Relaxed surfaces of MnAsReO7 (P-3)

Miller indices refer to the conventional cell with roughly a = 4.9 Å, c = 12.9 Å. A slab's termination, or an adsorbate's site, needn't be the most stable one. Unless it was free, the lattice is the bulk crystal's, which may come from another functional.

A (0001) slab (4 As, 4 Mn, 28 O and 4 Re atoms), relaxed in r2SCAN+rVV10+U:
40
Lattice="4.8979 0 0 -0.0004 8.4818 0 0 0 26.5123" pbc="T T F"
O 2.446 1.414 7.278
O 4.895 5.655 7.278
Re 2.441 1.411 8.971
Re 4.89 5.652 8.971
O 1.588 0.025 9.586
O 4.064 1.366 9.596
O 1.666 2.839 9.593
O 4.037 4.266 9.586
O 1.615 5.606 9.596
O 4.114 7.08 9.593
Mn 2.442 4.236 10.978
Mn 4.89 8.477 10.978
O 3.064 0 12.242
O 0.908 1.574 12.242
O 3.349 2.655 12.243
O 0.615 4.241 12.242
O 3.357 5.814 12.242
O 0.9 6.896 12.243
As 4.89 2.823 13.243
As 2.44 7.064 13.243
As 2.441 1.409 13.269
As 4.889 5.65 13.269
O 3.981 1.578 14.27
O 1.524 2.659 14.27
O 4.266 4.232 14.271
O 1.532 5.818 14.27
O 3.973 6.9 14.27
O 1.817 8.473 14.271
Mn 2.439 4.237 15.535
Mn 4.888 8.478 15.535
O 0.767 1.393 16.919
O 3.266 2.867 16.917
O 0.844 4.207 16.926
O 3.215 5.634 16.919
O 0.817 7.108 16.917
O 3.293 8.448 16.926
Re 4.889 2.821 17.542
Re 2.44 7.062 17.542
O 4.884 2.818 19.235
O 2.435 7.059 19.235

A (0001) slab (8 As, 8 Mn, 56 O and 8 Re atoms), relaxed in r2SCAN+rVV10+U with the first 44 atoms held:
80
Lattice="4.8979 0 0 -0.0004 8.4818 0 0 0 38.694" pbc="T T F"
As 4.89 2.823 13.244
As 2.44 7.064 13.244
As 2.441 1.409 13.268
As 4.889 5.65 13.268
O 3.98 1.578 14.27
O 1.524 2.658 14.27
O 4.266 4.233 14.27
O 1.531 5.819 14.27
O 3.973 6.899 14.27
O 1.817 8.474 14.27
Mn 2.439 4.237 15.531
Mn 4.887 8.478 15.531
O 0.75 1.395 16.918
O 3.272 2.878 16.918
O 0.848 4.195 16.921
O 3.199 5.636 16.918
O 0.823 7.119 16.918
O 3.296 8.436 16.921
Re 4.888 2.822 17.551
Re 2.439 7.063 17.551
O 4.886 2.82 19.252
O 2.437 7.061 19.252
O 2.436 1.408 19.442
O 4.885 5.649 19.442
Re 2.434 1.406 21.143
Re 4.883 5.647 21.143
O 1.576 0.033 21.773
O 4.05 1.35 21.776
O 1.673 2.833 21.776
O 4.025 4.274 21.773
O 1.601 5.591 21.776
O 4.122 7.074 21.776
Mn 2.434 4.232 23.163
Mn 4.883 8.473 23.163
O 0.899 1.57 24.424
O 3.342 2.65 24.424
O 0.606 4.236 24.424
O 3.348 5.811 24.424
O 0.892 6.891 24.424
O 3.055 8.477 24.424
As 2.432 1.405 25.45
As 4.881 2.819 25.426
As 4.881 5.646 25.45
As 2.432 7.06 25.426
O 2.446 1.414 7.278
O 4.895 5.655 7.278
Re 2.441 1.411 8.971
Re 4.89 5.652 8.971
O 1.588 0.025 9.586
O 4.064 1.366 9.596
O 1.666 2.839 9.593
O 4.037 4.266 9.586
O 1.615 5.606 9.596
O 4.114 7.08 9.593
Mn 2.442 4.236 10.978
Mn 4.89 8.477 10.978
O 3.064 0 12.242
O 0.908 1.574 12.242
O 3.349 2.655 12.243
O 0.615 4.241 12.242
O 3.357 5.814 12.242
O 0.9 6.896 12.243
O 3.973 1.573 26.451
O 1.516 2.655 26.452
O 4.258 4.228 26.452
O 1.524 5.814 26.451
O 3.965 6.896 26.452
O 1.809 8.469 26.452
Mn 2.431 4.233 27.716
Mn 4.88 8.474 27.716
O 0.758 1.389 29.101
O 3.258 2.863 29.098
O 0.836 4.203 29.108
O 3.207 5.63 29.101
O 0.809 7.104 29.098
O 3.285 8.444 29.108
Re 4.881 2.817 29.723
Re 2.432 7.058 29.723
O 4.876 2.814 31.416
O 2.427 7.055 31.416
